Relaxed surfaces of Cu6Al5 (Cm)

Miller indices refer to the conventional cell with roughly a = 12.1 Å, b = 4.1 Å, c = 5.9 Å, beta = 90.0°. A slab's termination, or an adsorbate's site, needn't be the most stable one. Unless it was free, the lattice is the bulk crystal's, which may come from another functional.

A (010) slab (30 Al and 36 Cu atoms), relaxed in r2SCAN:
66
Lattice="5.8866 0 0 -0.017 12.1934 0 0 0 24.3388" pbc="T T F"
Al 0.104 2.013 6.93
Al 0.093 5.97 6.933
Cu 1.603 0.036 7.046
Al 3.077 2.037 6.95
Al 0.15 10.103 7.003
Cu 4.559 3.985 7.147
Cu 1.55 7.994 7.051
Cu 4.563 8.093 7.053
Cu 3.114 6.026 7.213
Al 2.966 10.109 7.167
Cu 4.503 12.126 7.182
Al 0.244 3.927 9.031
Cu 1.644 1.879 9.101
Cu 4.525 1.885 9.112
Al 2.974 4.036 9.052
Cu 1.503 6.078 9.081
Al 3.057 8.041 9.052
Al 0.15 8.151 9.086
Al 0.21 12.011 9.098
Cu 2.958 11.972 9.139
Cu 4.632 5.99 9.15
Cu 4.543 10.085 9.206
Al 0.153 2.018 11.141
Al 3.058 2 11.134
Cu 4.56 3.974 11.118
Cu 3.017 5.89 11.099
Cu 1.642 7.976 11.15
Cu 4.496 8.031 11.139
Cu 4.528 12.112 11.141
Al 0.171 5.933 11.155
Al 0.216 10.047 11.178
Al 2.961 10.127 11.173
Cu 1.579 12.186 11.189
Cu 1.588 6.09 13.149
Cu 1.65 1.879 13.189
Cu 4.504 1.934 13.199
Al 0.224 3.95 13.161
Al 2.969 4.031 13.165
Cu 4.537 6.015 13.198
Al 0.145 8.115 13.198
Al 3.05 8.096 13.205
Cu 4.551 10.071 13.22
Al 0.162 12.03 13.184
Cu 3.009 11.987 13.24
Cu 4.551 3.989 15.133
Al 0.219 5.915 15.241
Cu 2.966 5.875 15.2
Cu 1.636 7.975 15.238
Cu 4.517 7.981 15.227
Cu 4.624 12.087 15.189
Al 3.066 1.945 15.287
Al 0.158 2.054 15.252
Al 0.235 10.024 15.308
Al 2.965 10.133 15.287
Cu 1.494 12.174 15.258
Cu 3.105 12.123 17.126
Al 2.974 4.012 17.171
Cu 4.512 6.029 17.156
Cu 4.55 10.082 17.191
Cu 1.558 1.897 17.288
Cu 4.572 1.997 17.286
Al 0.159 4.006 17.336
Cu 1.595 6.133 17.293
Al 0.096 8.109 17.409
Al 3.068 8.134 17.389
Al 0.085 12.067 17.406

A (312) slab (25 Al and 30 Cu atoms), relaxed in r2SCAN with the first 11 atoms held:
55
Lattice="8.638 0 0 2.8638 8.239 0 0 0 22.514" pbc="T T F"
Cu 2.786 2.772 11.25
Cu 7.021 4.785 11.184
Al 4.265 4.911 11.234
Al 1.297 0.629 11.257
Al 7.098 0.616 11.33
Al 4.277 0.71 11.319
Cu 5.656 2.734 11.275
Cu 8.55 2.754 11.275
Al 10.012 4.847 11.28
Cu 8.491 6.814 11.261
Cu 5.712 6.923 11.296
Al 4.212 4.878 7.046
Al 7.002 0.739 7.052
Al 1.309 0.894 7.139
Cu 5.595 2.803 7.149
Al 9.974 4.679 7.083
Al 7.028 4.855 7.141
Cu 8.633 6.762 7.11
Cu 2.788 6.989 7.108
Cu 2.933 2.767 7.175
Cu 5.536 6.973 7.171
Cu 4.316 0.646 7.294
Cu 1.264 2.77 9.079
Al 7.194 2.899 9.076
Al 7.069 6.888 9.124
Cu 2.748 0.732 9.237
Cu 8.503 0.722 9.231
Al 4.255 2.826 9.205
Cu 2.737 4.798 9.239
Al 10.025 6.923 9.211
Cu 5.761 0.805 9.293
Cu 8.609 4.911 9.251
Al 4.179 6.835 9.255
Cu 4.169 6.777 13.23
Cu 8.639 0.67 13.328
Al 7.058 2.641 13.336
Cu 5.668 4.737 13.256
Cu 2.783 4.757 13.323
Cu 8.508 4.782 13.274
Al 10.012 6.904 13.306
Cu 2.714 0.609 13.35
Al 7.089 6.844 13.373
Al 1.378 2.744 13.468
Al 4.187 2.652 13.46
Cu 6.984 0.619 15.14
Al 4.381 0.663 15.343
Cu 2.771 6.786 15.343
Cu 8.416 2.69 15.391
Cu 5.728 2.76 15.399
Al 4.258 4.803 15.413
Cu 8.569 6.769 15.367
Cu 5.613 6.964 15.392
Al 1.269 0.702 15.519
Al 9.96 4.684 15.488
Al 7.063 4.819 15.526

A (100) slab (10 Al and 12 Cu atoms), relaxed in r2SCAN with the first 8 atoms held:
22
Lattice="4.0795 0 0 0 5.8866 0 0 0 24.4433" pbc="T T F"
Al 2.04 0.151 11.125
Cu 2.04 3.018 11.087
Cu 0 4.531 11.207
Cu 0 1.568 11.277
Cu 2.04 1.619 13.167
Cu 2.04 4.498 13.232
Al 0 0.134 13.299
Al 0 3.037 13.277
Al 2.04 0.151 7.063
Cu 0 1.609 7.096
Al 2.04 3.018 7.097
Cu 0 4.507 7.224
Al 0 0.223 9.141
Cu 2.04 4.554 9.122
Al 0 2.957 9.226
Al 2.04 0.21 15.241
Al 2.04 2.941 15.339
Cu 0 4.556 15.274
Cu 0 2.878 17.058
Cu 2.04 4.558 17.18
Al 0 0.173 17.334
Cu 2.04 1.501 17.35

A (31-2) slab (25 Al and 30 Cu atoms), relaxed in r2SCAN with the first 11 atoms held:
55
Lattice="8.638 0 0 -2.8523 8.2309 0 0 0 22.55" pbc="T T F"
Al 1.445 5.106 11.188
Cu 5.782 7.1 11.235
Al 4.314 0.903 11.268
Al 1.335 0.964 11.35
Cu -0.054 3.005 11.304
Cu 2.84 3.005 11.284
Cu 5.714 3.03 11.267
Al -1.446 5.058 11.251
Cu 4.201 5.152 11.315
Cu -0.078 7.133 11.344
Al 7.136 0.891 11.362
Al 1.296 0.913 7.02
Al 4.274 4.996 6.991
Al 4.309 1.073 7.09
Cu 5.717 7.017 7.072
Cu 0.074 3.022 7.207
Cu 2.701 3.011 7.213
Al -1.454 5.038 7.16
Al 1.359 5.096 7.19
Cu 0.03 7.186 7.166
Cu 2.793 7.176 7.192
Cu 7.231 0.912 7.321
Al 4.27 3.041 9.117
Al 7.161 3.088 9.079
Al -1.436 7.093 9.146
Cu 2.761 1.007 9.216
Cu 5.689 0.997 9.244
Cu 2.926 5.132 9.186
Al 4.281 7.204 9.205
Cu 0.024 1.057 9.3
Cu 1.37 3.189 9.313
Cu 5.649 5.112 9.275
Al 1.399 7.118 9.297
Cu 2.846 0.843 13.333
Cu 5.711 0.925 13.331
Al 7.211 2.921 13.345
Cu 0.007 5.04 13.27
Cu 5.691 4.972 13.299
Cu -1.591 7.087 13.348
Al 4.315 7.091 13.259
Cu 2.817 4.995 13.367
Al 1.469 7.066 13.374
Al 1.403 2.917 13.499
Al 4.207 2.941 13.518
Al 1.191 0.805 15.201
Cu 4.364 0.801 15.317
Cu -0.078 7.089 15.32
Cu 5.837 2.907 15.373
Cu 2.923 6.892 15.426
Cu 5.611 6.966 15.407
Al 7.068 0.798 15.535
Cu -0.156 2.9 15.459
Al -1.478 5.024 15.475
Al 1.337 4.958 15.519
Al 4.275 4.832 15.558

A (11-1) slab (20 Al and 24 Cu atoms), relaxed in r2SCAN with the first 18 atoms held:
44
Lattice="6.4289 0 0 1.3021 7.0427 0 0 0 26.5223" pbc="T T F"
Al 5.705 2.304 10.892
Cu 1.289 0.8 11.074
Al 4.486 6.264 11.352
Cu 6.356 4.662 11.656
Al 1.794 3.073 11.952
Cu 3.728 1.488 12.219
Al 7.075 7.035 12.383
Cu 2.521 5.379 12.72
Al 4.503 3.768 12.985
Cu 1.754 0.684 13.537
Cu 5.088 6.113 13.783
Al 6.999 4.428 14.125
Cu 2.583 2.924 14.307
Al 4.478 1.345 14.586
Cu 7.651 6.786 14.889
Al 3.088 5.197 15.186
Cu 5.023 3.612 15.453
Al 0.639 2.116 15.617
Cu 0.791 3.447 7.375
Cu 2.693 1.823 7.461
Al 4.545 0.237 7.81
Al 3.185 4.173 7.949
Cu 1.374 5.807 7.937
Cu 5.053 2.606 8.424
Al 0.573 1.078 8.542
Cu 3.716 6.478 8.873
Al 5.758 4.919 9.05
Cu 1.24 3.294 9.662
Al 3.229 1.648 9.801
Cu 1.798 5.633 10.346
Cu 3.779 4.01 10.498
Cu 2.496 0.446 15.961
Al 5.784 5.879 16.238
Cu 3.013 2.802 16.664
Cu 5.112 1.206 16.906
Al 1.891 6.587 17.462
Cu 3.909 5.002 17.641
Al 5.733 3.398 18.03
Cu 1.219 1.814 18.171
Al 3.121 0.264 18.481
Al 1.787 4.169 18.551
Cu 6.297 5.737 18.632
Cu 3.649 2.577 18.959
Al 5.578 1.005 19.403
